Relaxed crystal structures

Tb4Se5 (I4/m), relaxed in r2SCAN:
{"group": "I4/m", "cell": {"a": 9.074, "c": 5.743}, "sites": [["Tb", "8h", 0.1015, 0.296, 0], ["Se", "2a", 0, 0, 0], ["Se", "8h", 0.201, 0.5972, 0]]}
